Relaxed surfaces of Zn3O2H2 (P-4m2)

Miller indices refer to the conventional cell with roughly a = 3.1 Å, c = 8.4 Å. A slab's termination, or an adsorbate's site, needn't be the most stable one. Unless it was free, the lattice is the bulk crystal's, which may come from another functional.

A (001) slab (4 H, 4 O and 6 Zn atoms), relaxed in r2SCAN:
14
Lattice="3.0895 0 0 0 3.0895 0 0 0 28.5966" pbc="T T F"
H 0 1.545 6.96
Zn 1.545 1.545 7.737
O 1.545 0 8.947
Zn 0 0 10.148
O 0 1.545 11.348
Zn 1.545 1.545 12.558
H 1.545 0 13.321
H 0 1.545 15.276
Zn 1.545 1.545 16.038
O 1.545 0 17.249
Zn 0 0 18.449
O 0 1.545 19.649
Zn 1.545 1.545 20.859
H 1.545 0 21.636
